Relaxed surfaces of UHf3C4 (Pm-3m)

Miller indices refer to the conventional cell with roughly a = 4.7 Å. A slab's termination, or an adsorbate's site, needn't be the most stable one. Unless it was free, the lattice is the bulk crystal's, which may come from another functional.

A (100) slab (12 C, 9 Hf and 3 U atoms), relaxed in PBEsol with the first 8 atoms held:
24
Lattice="4.6918 0 0 0 4.6918 0 0 0 27.1496" pbc="T T F"
U 0 0 12.402
C 2.346 0 12.402
C 0 2.346 12.402
Hf 2.346 2.346 12.402
C 0 0 14.748
Hf 2.346 0 14.748
Hf 0 2.346 14.748
C 2.346 2.346 14.748
U 0 0 7.601
C 2.346 0 7.753
C 0 2.346 7.753
Hf 2.346 2.346 7.938
C 0 0 10
Hf 2.346 0 10.083
Hf 0 2.346 10.083
C 2.346 2.346 10.068
Hf 2.346 2.346 17.043
U 0 0 17.084
C 2.346 0 17.146
C 0 2.346 17.146
C 0 0 19.319
Hf 2.346 0 19.369
Hf 0 2.346 19.369
C 2.346 2.346 19.514
